Relaxed structures: W2Mo2Si7Ge

In W2Mo2Si7Ge, every Mo atom was replaced by Nb or Ta. Each began in the structure of W2Mo2Si7Ge, and the atoms and the lattice relaxed within its symmetry.

W2Mo2Si7Ge (I4mm), relaxed in MS-PBEl (VASP):
{"group": "I4mm", "cell": {"a": 4.551, "c": 15.775}, "sites": [["Ge", "2a", 0, 0, 0.6681], ["Mo", "4b", 0, 0.5, 0.2513], ["Si", "2a", 0, 0, 0.1683], ["Si", "2a", 0, 0, 0.3324], ["Si", "2a", 0, 0, 0.834], ["Si", "4b", 0, 0.5, 0.0812], ["Si", "4b", 0, 0.5, 0.4168], ["W", "2a", 0, 0, 0.0005], ["W", "2a", 0, 0, 0.4982]]}

W2Mo2Si7Ge (I4mm), relaxed in HSEsol (our DFT code):
{"group": "I4mm", "cell": {"a": 4.519, "c": 15.618}, "sites": [["Ge", "2a", 0, 0, 0.668], ["Mo", "4b", 0, 0.5, 0.2513], ["Si", "2a", 0, 0, 0.169], ["Si", "2a", 0, 0, 0.3318], ["Si", "2a", 0, 0, 0.8333], ["Si", "4b", 0, 0.5, 0.0811], ["Si", "4b", 0, 0.5, 0.4171], ["W", "2a", 0, 0, 0.0005], ["W", "2a", 0, 0, 0.4984]]}

W2Nb2Si7Ge (I4mm), relaxed in PBEsol (our DFT code):
{"group": "I4mm", "cell": {"a": 4.577, "c": 16.1}, "sites": [["Ge", "2a", 0, 0, 0.6649], ["Nb", "4b", 0, 0.5, 0.2511], ["Si", "2a", 0, 0, 0.1653], ["Si", "2a", 0, 0, 0.3354], ["Si", "2a", 0, 0, 0.837], ["Si", "4b", 0, 0.5, 0.0803], ["Si", "4b", 0, 0.5, 0.418], ["W", "2a", 0, 0, 0.0002], ["W", "2a", 0, 0, 0.4984]]}

W2Nb2Si7Ge (I4mm), relaxed in MS-PBEl (VASP):
{"group": "I4mm", "cell": {"a": 4.589, "c": 16.15}, "sites": [["Ge", "2a", 0, 0, 0.6645], ["Nb", "4b", 0, 0.5, 0.2511], ["Si", "2a", 0, 0, 0.1652], ["Si", "2a", 0, 0, 0.3356], ["Si", "2a", 0, 0, 0.837], ["Si", "4b", 0, 0.5, 0.0803], ["Si", "4b", 0, 0.5, 0.4182], ["W", "2a", 0, 0, 0.0003], ["W", "2a", 0, 0, 0.4984]]}

W2Nb2Si7Ge (I4mm), relaxed in r2SCAN+SOC (our DFT code):
{"group": "I4mm", "cell": {"a": 4.596, "c": 16.102}, "sites": [["Ge", "2a", 0, 0, 0.6647], ["Nb", "4b", 0, 0.5, 0.2511], ["Si", "2a", 0, 0, 0.1652], ["Si", "2a", 0, 0, 0.3355], ["Si", "2a", 0, 0, 0.8373], ["Si", "4b", 0, 0.5, 0.0799], ["Si", "4b", 0, 0.5, 0.4183], ["W", "2a", 0, 0, 0.0002], ["W", "2a", 0, 0, 0.4984]]}

W2Nb2Si7Ge (I4mm), relaxed in HSE06 (our DFT code):
{"group": "I4mm", "cell": {"a": 4.584, "c": 16.084}, "sites": [["Ge", "2a", 0, 0, 0.6648], ["Nb", "4b", 0, 0.5, 0.2511], ["Si", "2a", 0, 0, 0.1654], ["Si", "2a", 0, 0, 0.3353], ["Si", "2a", 0, 0, 0.8369], ["Si", "4b", 0, 0.5, 0.0799], ["Si", "4b", 0, 0.5, 0.4184], ["W", "2a", 0, 0, 0.0002], ["W", "2a", 0, 0, 0.4984]]}

W2Ta2Si7Ge (I4mm), relaxed in PBEsol (our DFT code):
{"group": "I4mm", "cell": {"a": 4.579, "c": 16.058}, "sites": [["Ge", "2a", 0, 0, 0.6649], ["Si", "2a", 0, 0, 0.1655], ["Si", "2a", 0, 0, 0.3352], ["Si", "2a", 0, 0, 0.8367], ["Si", "4b", 0, 0.5, 0.0804], ["Si", "4b", 0, 0.5, 0.418], ["Ta", "4b", 0, 0.5, 0.2511], ["W", "2a", 0, 0, 0.0002], ["W", "2a", 0, 0, 0.4984]]}

W2Ta2Si7Ge (I4mm), relaxed in AM05 (VASP):
{"group": "I4mm", "cell": {"a": 4.567, "c": 16.039}, "sites": [["Ge", "2a", 0, 0, 0.6647], ["Si", "2a", 0, 0, 0.1653], ["Si", "2a", 0, 0, 0.3354], ["Si", "2a", 0, 0, 0.8369], ["Si", "4b", 0, 0.5, 0.0805], ["Si", "4b", 0, 0.5, 0.4179], ["Ta", "4b", 0, 0.5, 0.2511], ["W", "2a", 0, 0, 0.0002], ["W", "2a", 0, 0, 0.4985]]}

W2Ta2Si7Ge (I4mm), relaxed in MS-PBEl (VASP):
{"group": "I4mm", "cell": {"a": 4.588, "c": 16.094}, "sites": [["Ge", "2a", 0, 0, 0.6646], ["Si", "2a", 0, 0, 0.1656], ["Si", "2a", 0, 0, 0.3353], ["Si", "2a", 0, 0, 0.8365], ["Si", "4b", 0, 0.5, 0.0805], ["Si", "4b", 0, 0.5, 0.4181], ["Ta", "4b", 0, 0.5, 0.2511], ["W", "2a", 0, 0, 0.0003], ["W", "2a", 0, 0, 0.4984]]}

W2Ta2Si7Ge (I4mm), relaxed in r2SCAN+SOC (our DFT code):
{"group": "I4mm", "cell": {"a": 4.595, "c": 16.041}, "sites": [["Ge", "2a", 0, 0, 0.6649], ["Si", "2a", 0, 0, 0.1657], ["Si", "2a", 0, 0, 0.3351], ["Si", "2a", 0, 0, 0.8369], ["Si", "4b", 0, 0.5, 0.0801], ["Si", "4b", 0, 0.5, 0.4181], ["Ta", "4b", 0, 0.5, 0.2511], ["W", "2a", 0, 0, 0.0002], ["W", "2a", 0, 0, 0.4984]]}

W2Ta2Si7Ge (I4mm), relaxed in HSE06 (our DFT code):
{"group": "I4mm", "cell": {"a": 4.587, "c": 16.052}, "sites": [["Ge", "2a", 0, 0, 0.6647], ["Si", "2a", 0, 0, 0.1655], ["Si", "2a", 0, 0, 0.3353], ["Si", "2a", 0, 0, 0.8368], ["Si", "4b", 0, 0.5, 0.08], ["Si", "4b", 0, 0.5, 0.4184], ["Ta", "4b", 0, 0.5, 0.2511], ["W", "2a", 0, 0, 0.0002], ["W", "2a", 0, 0, 0.4984]]}

W2Ta2Si7Ge (I4mm), relaxed in HSEsol (our DFT code):
{"group": "I4mm", "cell": {"a": 4.562, "c": 15.978}, "sites": [["Ge", "2a", 0, 0, 0.6648], ["Si", "2a", 0, 0, 0.1655], ["Si", "2a", 0, 0, 0.3352], ["Si", "2a", 0, 0, 0.8367], ["Si", "4b", 0, 0.5, 0.0801], ["Si", "4b", 0, 0.5, 0.4184], ["Ta", "4b", 0, 0.5, 0.2511], ["W", "2a", 0, 0, 0.0002], ["W", "2a", 0, 0, 0.4985]]}

W2Ta2Si7Ge (I4mm), relaxed in optB88-vdW (CP2K):
{"group": "I4mm", "cell": {"a": 4.644, "c": 16.215}, "sites": [["Ge", "2a", 0, 0, 0.6655], ["Si", "2a", 0, 0, 0.1664], ["Si", "2a", 0, 0, 0.3346], ["Si", "2a", 0, 0, 0.8364], ["Si", "4b", 0, 0.5, 0.0795], ["Si", "4b", 0, 0.5, 0.4184], ["Ta", "4b", 0, 0.5, 0.2515], ["W", "2a", 0, 0, 0.0002], ["W", "2a", 0, 0, 0.4982]]}
